Relaxed structures: WAl

Films of WAl were cut with (001), (100), (110) or (101) faces. Each has the bulk's composition, and bare surfaces. Indices refer to the conventional cell of the ordered crystal (P4/nmm). On the cubic axes of the simpler crystal in which Al and W aren't told apart, (001) is of the type {100}, (100) is of the type {100}, (110) is of the type {110} and (101) is of the type {210}. The in-plane lattice was held at the bulk's, and all atoms relaxed.

WAl (P4/nmm), relaxed in r2SCAN (our DFT code):
{"group": "P4/nmm", "origin": 2, "cell": {"a": 3.246, "c": 5.826}, "sites": [["Al", "2c", 0.25, 0.25, 0.3759], ["W", "2c", 0.25, 0.25, 0.8827]]}

WAl (P4/nmm), relaxed in SOGGA (VASP):
{"group": "P4/nmm", "origin": 2, "cell": {"a": 3.232, "c": 5.805}, "sites": [["Al", "2c", 0.25, 0.25, 0.3754], ["W", "2c", 0.25, 0.25, 0.8825]]}

WAl (P4/nmm), relaxed in r2SCAN+SOC (our DFT code):
{"group": "P4/nmm", "origin": 2, "cell": {"a": 3.244, "c": 5.829}, "sites": [["Al", "2c", 0.25, 0.25, 0.3759], ["W", "2c", 0.25, 0.25, 0.8821]]}

The (001) surface of WAl (P4/nmm), 11.6 Å film, relaxed in r2SCAN (our DFT code):
8
Lattice="3.246 0 0 0 3.246 0 0 0 23.1625" pbc="T T F"
Al 1.623 0 6.583
W 0 1.623 7.952
W 1.623 0 9.381
Al 0 1.623 10.85
Al 1.623 0 12.312
W 0 1.623 13.781
W 1.623 0 15.21
Al 0 1.623 16.579

The (001) surface of WAl (P4/nmm), 11.6 Å film, relaxed in PBEsol (our DFT code):
8
Lattice="3.2391 0 0 0 3.2391 0 0 0 23.1625" pbc="T T F"
Al 1.62 0 6.593
W 0 1.62 7.972
W 1.62 0 9.392
Al 0 1.62 10.851
Al 1.62 0 12.312
W 0 1.62 13.771
W 1.62 0 15.19
Al 0 1.62 16.57

The (001) surface of WAl (P4/nmm), 11.6 Å film, relaxed in SOGGA (VASP):
8
Lattice="3.2326 0 0 0 3.2326 0 0 0 23.1625" pbc="T T F"
Al 1.616 0 6.589
W 0 1.616 7.971
W 1.616 0 9.39
Al 0 1.616 10.85
Al 1.616 0 12.312
W 0 1.616 13.772
W 1.616 0 15.192
Al 0 1.616 16.573

The (001) surface of WAl (P4/nmm), 11.6 Å film, relaxed in r2SCAN+SOC (our DFT code):
8
Lattice="3.2439 0 0 0 3.2439 0 0 0 23.1625" pbc="T T F"
Al 1.622 0 6.58
W 0 1.622 7.948
W 1.622 0 9.382
Al 0 1.622 10.85
Al 1.622 0 12.312
W 0 1.622 13.781
W 1.622 0 15.214
Al 0 1.622 16.582

The (100) surface of WAl (P4/nmm), 13.0 Å film, relaxed in r2SCAN (our DFT code):
16
Lattice="3.246 0 0 0 5.8247 0 0 0 24.3438" pbc="T T F"
Al 1.623 3.463 6.454
W 1.623 0.562 6.654
Al 0 2.184 8.147
W 0 5.109 8.068
W 1.623 0.717 9.734
Al 1.623 3.631 9.817
Al 0 2.172 11.378
W 0 5.139 11.359
W 1.623 0.686 12.985
Al 1.623 3.652 12.966
Al 0 2.194 14.527
W 0 5.108 14.609
Al 1.623 3.641 16.197
W 1.623 0.716 16.276
W 0 5.263 17.69
Al 0 2.362 17.89

The (100) surface of WAl (P4/nmm), 13.0 Å film, relaxed in PBEsol (our DFT code):
16
Lattice="3.2391 0 0 0 5.8028 0 0 0 24.3438" pbc="T T F"
Al 1.62 3.451 6.435
W 1.62 0.555 6.669
Al 0 2.18 8.147
W 0 5.083 8.08
W 1.62 0.714 9.736
Al 1.62 3.62 9.82
Al 0 2.161 11.379
W 0 5.118 11.364
W 1.62 0.684 12.98
Al 1.62 3.641 12.965
Al 0 2.183 14.524
W 0 5.089 14.608
Al 1.62 3.622 16.197
W 1.62 0.72 16.263
W 0 5.248 17.675
Al 0 2.351 17.909

The (100) surface of WAl (P4/nmm), 13.0 Å film, relaxed in SOGGA (VASP):
16
Lattice="3.2326 0 0 0 5.8037 0 0 0 24.3438" pbc="T T F"
Al 1.616 3.456 6.455
W 1.616 0.563 6.678
W 0 5.083 8.091
Al 0 2.179 8.158
W 1.616 0.713 9.741
Al 1.616 3.621 9.822
Al 0 2.162 11.38
W 0 5.119 11.365
W 1.616 0.685 12.978
Al 1.616 3.641 12.964
Al 0 2.182 14.522
W 0 5.091 14.603
Al 1.616 3.625 16.186
W 1.616 0.72 16.252
W 0 5.241 17.666
Al 0 2.347 17.889

The (100) surface of WAl (P4/nmm), 13.0 Å film, relaxed in r2SCAN+SOC (our DFT code):
16
Lattice="3.2439 0 0 0 5.8278 0 0 0 24.3438" pbc="T T F"
Al 1.622 3.471 6.458
W 1.622 0.565 6.654
Al 0 2.182 8.144
W 0 5.108 8.073
W 1.622 0.716 9.735
Al 1.622 3.632 9.811
Al 0 2.174 11.376
W 0 5.139 11.36
W 1.622 0.689 12.984
Al 1.622 3.653 12.968
Al 0 2.196 14.533
W 0 5.112 14.608
Al 1.622 3.646 16.2
W 1.622 0.72 16.271
W 0 5.263 17.69
Al 0 2.357 17.886

The (110) surface of WAl (P4/nmm), 11.5 Å film, relaxed in r2SCAN (our DFT code):
20
Lattice="5.8247 0 0 0 4.5905 0 0 0 22.1672" pbc="T T F"
Al 3.633 1.148 6.392
Al 2.192 3.443 6.392
W 0.651 1.148 6.583
W 5.174 3.443 6.583
Al 2.2 1.148 8.802
W 5.142 1.148 8.763
W 0.683 3.443 8.763
Al 3.625 3.443 8.802
W 0.688 1.148 11.084
Al 3.633 1.148 11.084
Al 2.192 3.443 11.084
W 5.137 3.443 11.084
Al 2.2 1.148 13.366
W 5.142 1.148 13.404
W 0.683 3.443 13.404
Al 3.625 3.443 13.366
W 0.651 1.148 15.584
W 5.174 3.443 15.584
Al 3.633 1.148 15.775
Al 2.192 3.443 15.775

The (110) surface of WAl (P4/nmm), 11.5 Å film, relaxed in PBEsol (our DFT code):
20
Lattice="5.8028 0 0 0 4.5808 0 0 0 22.1672" pbc="T T F"
Al 3.625 1.145 6.381
Al 2.178 3.436 6.381
W 0.647 1.145 6.599
W 5.156 3.436 6.599
Al 2.193 1.145 8.802
W 5.121 1.145 8.771
W 0.682 3.436 8.771
Al 3.61 3.436 8.802
W 0.685 1.145 11.084
Al 3.62 1.145 11.084
Al 2.183 3.436 11.084
W 5.118 3.436 11.084
Al 2.193 1.145 13.365
W 5.121 1.145 13.397
W 0.682 3.436 13.397
Al 3.61 3.436 13.365
W 0.647 1.145 15.568
W 5.156 3.436 15.568
Al 3.625 1.145 15.786
Al 2.178 3.436 15.786

The (110) surface of WAl (P4/nmm), 11.5 Å film, relaxed in SOGGA (VASP):
20
Lattice="5.8037 0 0 0 4.5716 0 0 0 22.1672" pbc="T T F"
Al 3.625 1.143 6.401
Al 2.179 3.429 6.401
W 0.649 1.143 6.606
W 5.155 3.429 6.606
Al 2.192 1.143 8.808
W 5.121 1.143 8.776
W 0.683 3.429 8.776
Al 3.612 3.429 8.808
W 0.686 1.143 11.084
Al 3.622 1.143 11.084
Al 2.181 3.429 11.084
W 5.118 3.429 11.084
Al 2.192 1.143 13.359
W 5.121 1.143 13.391
W 0.683 3.429 13.391
Al 3.612 3.429 13.359
W 0.649 1.143 15.561
W 5.155 3.429 15.561
Al 3.625 1.143 15.766
Al 2.179 3.429 15.766

The (110) surface of WAl (P4/nmm), 11.5 Å film, relaxed in r2SCAN+SOC (our DFT code):
20
Lattice="5.8278 0 0 0 4.5876 0 0 0 22.1672" pbc="T T F"
Al 3.636 1.147 6.39
Al 2.192 3.441 6.39
W 0.654 1.147 6.586
W 5.174 3.441 6.586
Al 2.201 1.147 8.802
W 5.141 1.147 8.767
W 0.686 3.441 8.767
Al 3.627 3.441 8.802
W 0.691 1.147 11.084
Al 3.635 1.147 11.084
Al 2.193 3.441 11.084
W 5.136 3.441 11.084
Al 2.201 1.147 13.366
W 5.141 1.147 13.4
W 0.686 3.441 13.4
Al 3.627 3.441 13.366
W 0.654 1.147 15.581
W 5.174 3.441 15.581
Al 3.636 1.147 15.778
Al 2.192 3.441 15.778

The (101) surface of WAl (P4/nmm), 11.3 Å film, relaxed in r2SCAN (our DFT code):
16
Lattice="6.6681 0 0 0 3.246 0 0 0 23.569" pbc="T T F"
W 4.811 1.623 6.713
Al 2.66 0 7.016
Al 0.52 1.623 7.844
W 4.988 0 8.591
W 2.876 1.623 9.273
Al 0.793 0 10.037
Al 5.375 1.623 10.784
W 3.311 0 11.375
W 1.307 1.623 12.194
Al 5.911 0 12.785
Al 3.825 1.623 13.532
W 1.742 0 14.296
W 6.298 1.623 14.978
Al 4.098 0 15.725
Al 1.958 1.623 16.553
W 6.476 0 16.856

The (101) surface of WAl (P4/nmm), 11.3 Å film, relaxed in PBEsol (our DFT code):
16
Lattice="6.6456 0 0 0 3.2391 0 0 0 23.569" pbc="T T F"
W 4.792 1.62 6.737
Al 2.651 0 7.016
Al 0.529 1.62 7.84
W 4.974 0 8.604
W 2.868 1.62 9.28
Al 0.796 0 10.04
Al 5.356 1.62 10.785
W 3.3 0 11.379
W 1.303 1.62 12.19
Al 5.892 0 12.784
Al 3.807 1.62 13.529
W 1.735 0 14.289
W 6.274 1.62 14.965
Al 4.073 0 15.729
Al 1.952 1.62 16.553
W 6.456 0 16.832

The (101) surface of WAl (P4/nmm), 11.3 Å film, relaxed in SOGGA (VASP):
16
Lattice="6.6432 0 0 0 3.2326 0 0 0 23.569" pbc="T T F"
W 4.771 1.616 6.736
Al 2.632 0 7.029
Al 0.51 1.616 7.851
W 4.962 0 8.609
W 2.86 1.616 9.283
Al 0.791 0 10.044
Al 5.353 1.616 10.785
W 3.298 0 11.38
W 1.303 1.616 12.189
Al 5.892 0 12.784
Al 3.81 1.616 13.525
W 1.741 0 14.285
W 6.282 1.616 14.96
Al 4.091 0 15.718
Al 1.969 1.616 16.54
W 6.473 0 16.833

The (101) surface of WAl (P4/nmm), 11.3 Å film, relaxed in r2SCAN+SOC (our DFT code):
16
Lattice="6.6698 0 0 0 3.2439 0 0 0 23.569" pbc="T T F"
W 4.808 1.622 6.71
Al 2.663 0 7.016
Al 0.514 1.622 7.841
W 4.989 0 8.597
W 2.877 1.622 9.273
Al 0.794 0 10.036
Al 5.378 1.622 10.782
W 3.313 0 11.377
W 1.306 1.622 12.192
Al 5.911 0 12.787
Al 3.826 1.622 13.533
W 1.743 0 14.296
W 6.3 1.622 14.972
Al 4.105 0 15.728
Al 1.957 1.622 16.553
W 6.481 0 16.859
